Relaxed surfaces of AlCu17P9 (I-4m2)

Miller indices refer to the conventional cell with roughly a = 11.6 Å, c = 5.5 Å. A slab's termination, or an adsorbate's site, needn't be the most stable one. Unless it was free, the lattice is the bulk crystal's, which may come from another functional.

A (301) slab (4 Al, 68 Cu and 36 P atoms), relaxed in r2SCAN with the first 54 atoms held:
108
Lattice="11.6073 0 0 5.8036 10.0451 0 0 0 25.224" pbc="T T F"
Cu 3.902 2.215 10.242
Cu 7.705 2.215 10.242
Cu 9.642 5.597 10.228
Cu 13.573 5.597 10.228
Cu 11.607 8.962 10.237
Cu 11.607 2.231 10.253
Cu 5.804 5.575 10.291
Cu 7.769 8.909 10.279
Cu 15.445 8.909 10.279
P 3.875 0.001 11.038
P 7.732 0.001 11.038
P 1.959 3.341 11.039
P 5.804 3.346 11.043
P 9.648 3.341 11.039
P 3.875 6.691 11.047
P 7.732 6.691 11.047
P 11.607 6.713 11.026
P 5.804 10.033 11.066
Cu 1.94 1.11 11.837
Cu 5.804 1.107 11.824
Cu 9.667 1.11 11.837
Cu 3.873 4.469 11.838
Cu 7.735 4.469 11.838
Al 11.607 4.461 11.832
Cu 5.804 7.8 11.829
Cu 9.667 7.813 11.828
Cu 13.548 7.813 11.828
Cu 3.838 0.013 13.386
Cu 7.769 0.013 13.386
Cu 1.966 3.326 13.437
Cu 9.642 3.326 13.437
Cu 5.804 3.378 13.395
Cu 3.902 6.677 13.4
Cu 7.705 6.677 13.4
Cu 11.607 6.692 13.411
Cu 5.804 10.037 13.449
P 1.929 1.107 14.205
P 5.804 1.13 14.184
P 9.678 1.107 14.205
P 11.607 4.45 14.224
P 3.875 4.462 14.196
P 7.732 4.462 14.196
P 5.804 7.807 14.201
P 9.648 7.803 14.197
P 13.566 7.803 14.197
Cu 3.863 2.229 14.986
Cu 7.744 2.229 14.986
Cu 11.607 2.216 14.987
Cu 5.804 5.568 14.982
Cu 9.667 5.571 14.995
Cu 13.548 5.571 14.995
Cu 7.735 8.931 14.996
Al 11.607 8.923 14.99
Cu 15.48 8.931 14.996
Cu 1.948 1.126 7.481
Cu 5.804 1.115 7.536
Cu 9.66 1.126 7.481
Cu 3.869 4.471 7.523
Cu 7.738 4.471 7.523
Cu 5.804 7.793 7.474
Cu 11.607 4.466 7.633
Cu 9.674 7.814 7.595
Cu 13.54 7.814 7.595
P 11.607 2.223 7.762
P 9.659 5.582 7.841
P 13.555 5.582 7.841
P 7.732 8.931 7.758
P 15.482 8.931 7.758
P 3.881 2.241 7.853
P 7.726 2.241 7.853
P 5.804 5.573 7.864
P 11.607 8.94 7.864
Cu 3.851 0.016 8.686
Cu 7.756 0.016 8.686
Cu 1.948 3.335 8.679
Cu 9.66 3.335 8.679
Cu 5.804 3.361 8.688
Cu 3.889 6.696 8.7
Cu 7.718 6.696 8.7
Cu 11.607 6.695 8.671
Al 5.804 10.038 8.698
Cu 5.804 1.2 16.509
Cu 3.874 4.453 16.502
Cu 7.733 4.453 16.502
Cu 5.804 7.843 16.547
Cu 1.893 1.085 16.55
Cu 9.715 1.085 16.55
Cu 11.607 4.443 16.603
Cu 9.623 7.783 16.584
Cu 13.592 7.783 16.584
P 11.607 2.218 17.397
P 9.667 5.568 17.408
P 13.547 5.568 17.408
P 7.728 8.917 17.416
P 11.607 8.92 17.396
P 15.486 8.917 17.416
P 3.876 2.235 17.504
P 7.732 2.235 17.504
P 5.804 5.559 17.487
Cu 3.873 0.003 17.617
Cu 7.734 0.003 17.617
Cu 11.607 6.686 17.631
Cu 1.943 3.339 17.662
Cu 9.664 3.339 17.662
Cu 3.88 6.673 17.704
Cu 7.728 6.673 17.704
Cu 5.804 10.037 17.789
Al 5.804 3.345 18.12

A (100) slab (2 Al, 34 Cu and 18 P atoms), relaxed in r2SCAN:
54
Lattice="5.4659 0 0 0 11.6073 0 0 0 23.8747" pbc="T T F"
P 1.332 0 6.957
P 1.371 3.881 7.025
P 1.371 7.726 7.025
Cu 0.121 1.974 7.276
Cu 0.159 5.804 7.347
Cu 2.6 5.804 7.336
Cu 0.121 9.634 7.276
Cu 2.553 1.933 7.368
Cu 2.553 9.674 7.368
Al 0.056 0 8.982
Cu 2.719 0 8.993
P 4.103 1.958 9.032
Cu 0.047 3.865 9.002
Cu 2.692 3.895 9.001
P 4.11 5.804 9.031
Cu 0.047 7.742 9.002
Cu 2.692 7.712 9.001
P 4.103 9.65 9.032
P 1.374 0 10.996
Cu 2.737 1.946 10.979
Cu 0.004 1.976 11.011
P 1.372 3.88 10.978
Cu 0.005 5.804 10.956
Cu 2.736 5.804 10.977
P 1.372 7.727 10.978
Cu 0.004 9.631 11.011
Cu 2.737 9.662 10.979
Cu 0.003 0 12.898
Cu 2.738 0 12.919
P 4.105 1.923 12.897
Cu 2.736 3.827 12.864
Cu 0.004 3.858 12.896
P 4.107 5.804 12.878
Cu 0.004 7.749 12.896
Cu 2.736 7.78 12.864
P 4.105 9.684 12.897
P 1.377 0 14.844
P 1.37 3.846 14.843
P 1.37 7.761 14.843
Cu 2.78 1.938 14.872
Cu 5.425 1.909 14.873
Al 2.789 5.804 14.893
Cu 5.452 5.804 14.881
Cu 2.78 9.669 14.872
Cu 5.425 9.699 14.873
Cu 2.892 0 16.528
Cu 5.333 0 16.539
Cu 5.286 3.87 16.506
Cu 5.286 7.737 16.506
Cu 2.854 3.83 16.599
Cu 2.854 7.777 16.599
P 4.104 1.922 16.849
P 4.104 9.685 16.849
P 4.065 5.804 16.917

A (211) slab (3 Al, 51 Cu and 27 P atoms), relaxed in r2SCAN with the first 27 atoms held:
81
Lattice="8.6506 0 0 -2.5903 11.3083 0 0 0 24.8204" pbc="T T F"
Cu 5.164 3.199 10.836
Cu 4.312 6.91 10.842
Cu 3.423 10.704 10.834
P 6.903 1.6 11.146
P 6.05 5.355 11.156
P 5.18 9.106 11.162
Al 0 0 11.471
Cu -0.863 3.775 11.466
Cu 6.924 7.533 11.477
Cu 2.637 0.604 12.109
Cu 1.76 4.374 12.075
Cu 0.885 8.134 12.133
P 3.462 2.782 12.407
P 2.598 6.546 12.412
P 1.735 10.309 12.418
Cu 5.184 1.187 12.724
Cu 4.329 4.953 12.717
Cu 3.459 8.732 12.734
Cu 6.924 5.585 13.323
Cu 7.787 1.784 13.353
Cu 6.06 9.291 13.384
P 0.881 0.191 13.687
P 0.021 3.978 13.655
P -0.853 7.737 13.669
Cu 1.74 2.38 13.983
Cu 0.868 6.157 13.986
Cu 0.011 9.909 13.976
P 7.857 1.8 7.299
P 7.029 5.621 7.287
P 6.206 9.315 7.253
Cu 6.226 3.424 7.353
Cu 4.486 10.905 7.354
Cu 5.406 7.219 7.548
Al -0.636 7.789 7.575
Cu 0.674 0.133 7.942
Cu -0.151 3.953 7.918
Cu 1.761 8.338 8.446
P 4.361 2.993 8.595
P 3.43 6.763 8.592
P 2.596 10.474 8.559
Cu 6.14 1.38 8.833
Cu 2.789 4.608 8.758
Cu 3.719 0.843 8.853
Cu 5.253 5.17 8.891
Cu 4.318 8.946 8.933
Cu -0.006 2.01 9.514
Cu -1.781 9.416 9.526
Cu -0.916 5.765 9.568
P 1.763 0.393 9.893
P 0.878 4.187 9.912
P 0.018 7.925 9.942
Cu 2.558 2.581 10.248
Cu 1.737 6.376 10.244
Cu 0.862 10.073 10.251
Cu 4.307 2.971 14.569
Cu 3.466 6.759 14.567
Cu 2.619 10.497 14.579
P 6.039 1.364 14.933
P 5.167 5.167 14.924
P 4.322 8.921 14.933
Al 6.954 3.58 15.29
Cu 6.1 7.348 15.289
Cu 5.224 11.112 15.277
Cu 1.693 0.38 15.996
Cu 0.839 4.156 15.973
Cu -0.044 7.928 15.961
Cu 4.139 0.945 16.09
Cu 3.281 4.719 16.106
Cu 2.43 8.488 16.099
P 1.718 6.352 16.229
P 0.855 10.104 16.21
P 2.586 2.573 16.251
Cu 5.348 9.158 16.93
Cu 7.029 1.567 16.981
Cu 6.148 5.421 16.977
Cu 0.689 2.14 17.437
Cu -0.167 5.91 17.435
P 6.875 7.532 17.523
Cu -1.003 9.684 17.472
P 6.004 11.282 17.521
P 7.692 3.749 17.555

A (411) slab (5 Al, 85 Cu and 45 P atoms), relaxed in r2SCAN with the first 45 atoms held:
135
Lattice="11.6011 0 0 1.9437 12.6817 0 0 0 26.2737" pbc="T T F"
Cu 1.944 10.883 11.308
Cu 5.814 10.919 11.311
Cu 9.675 10.874 11.273
P 3.869 0.583 11.489
P 7.728 0.565 11.486
P 11.611 0.59 11.507
Cu 3.865 2.944 11.688
Al 7.738 2.948 11.692
Cu 11.611 2.952 11.696
Cu 3.875 7.695 12.075
Cu 7.772 7.684 12.093
Cu 11.58 7.679 12.089
P 3.883 10.03 12.321
P 7.744 10.026 12.317
P 11.606 10.021 12.314
Cu 3.888 12.379 12.524
Cu 7.738 12.387 12.531
Cu 11.613 12.38 12.532
Cu 1.909 4.398 12.923
Cu 5.807 4.422 12.943
Cu 9.705 4.446 12.963
P 1.925 6.786 13.133
P 5.825 6.798 13.144
P 9.676 6.786 13.145
Cu 1.944 9.146 13.354
Cu 5.806 9.149 13.364
Cu 9.683 9.135 13.353
Cu 3.868 1.14 13.776
Cu 7.738 1.149 13.811
Cu 11.608 1.185 13.814
P 3.865 3.513 13.989
P 7.748 3.538 14.01
P 11.607 3.531 13.992
Al 3.875 5.896 14.195
Cu 7.748 5.9 14.198
Cu 11.604 5.891 14.191
Cu 3.909 10.632 14.596
Cu 7.717 10.627 14.592
Cu 11.613 10.643 14.578
P 1.938 0.292 14.82
P 5.799 0.288 14.816
P 9.677 0.296 14.824
Cu 5.807 2.646 15.035
Cu 9.682 2.646 15.027
Cu 1.931 2.654 15.034
P 3.722 4.367 7.098
P 8.041 4.357 7.056
P 11.511 4.371 7.282
Cu 11.652 2.07 7.516
Cu 3.971 2.244 7.836
Cu 7.623 2.212 7.781
Cu 5.862 3.953 7.776
Cu 4.674 6.172 7.922
Cu 7.185 6.22 7.878
P 5.799 0.929 8.015
P 9.661 0.942 7.96
P 1.972 0.969 7.979
Cu 1.869 3.594 8.149
Cu 9.768 5.719 8.207
Cu 9.735 3.268 8.331
Cu 3.897 11.389 8.335
Cu 7.734 11.387 8.342
Cu 11.605 11.394 8.381
P 1.951 10.344 8.887
P 9.663 10.377 8.946
Cu 5.817 8.079 8.989
P 5.816 10.365 8.953
Cu 3.873 0.104 9.135
Cu 7.721 0.106 9.129
Cu 9.67 8.099 9.123
Al 0.031 0.102 9.163
Cu 1.926 8.08 9.243
Cu 3.855 4.442 9.526
Cu 7.738 4.413 9.522
Cu 11.673 4.725 9.591
P 11.576 7.069 9.744
P 3.865 7.102 9.776
P 7.749 7.147 9.806
Cu 3.9 9.477 10.004
Cu 7.729 9.486 9.992
Cu 11.595 9.469 9.998
Cu 5.769 1.43 10.335
Cu 9.676 1.443 10.319
Cu 1.964 1.474 10.347
P 1.936 3.821 10.648
P 5.788 3.839 10.655
P 9.706 3.836 10.698
Cu 1.95 6.127 10.857
Cu 5.8 6.161 10.888
Cu 9.666 6.162 10.904
Cu 1.915 7.45 15.414
Cu 9.561 7.424 15.376
Cu 5.89 7.479 15.458
P 1.959 9.788 15.567
P 9.683 9.762 15.602
P 5.812 9.773 15.654
Cu 5.81 12.142 16.013
Cu 9.698 12.134 16.019
Cu 1.937 12.157 15.964
Cu 3.847 4.101 16.328
Cu 7.767 4.123 16.332
Cu 11.604 4.09 16.281
P 7.752 6.464 16.531
P 11.59 6.452 16.466
P 3.845 6.51 16.559
Cu 3.869 8.894 16.676
Al 11.613 8.968 16.756
Cu 7.798 9.23 16.803
Cu 5.796 5.505 17.026
Cu 5.813 0.837 17.064
Cu 1.945 0.821 17.153
Cu 9.674 0.802 17.157
Cu 1.914 5.512 17.198
Cu 9.692 5.5 17.344
P 1.935 3.227 17.385
P 9.682 3.222 17.365
P 5.807 3.262 17.355
Cu 3.898 2.217 17.938
Cu 7.725 2.21 17.914
Cu 11.605 2.178 17.909
Cu 1.985 10.311 17.939
Cu 5.754 9.775 18.065
Cu 2.103 7.853 18.255
P 1.959 12.623 18.278
P 3.883 0.019 18.368
P 7.757 0.022 18.379
Cu 8.568 7.441 18.365
Cu 11.128 7.278 18.506
Cu 9.765 9.598 18.556
Cu 11.516 11.405 18.588
Al 7.78 11.446 18.69
Cu 3.968 11.475 18.663
P 3.788 9.25 19.021
P 7.604 9.236 19.292
P 11.91 9.234 19.25
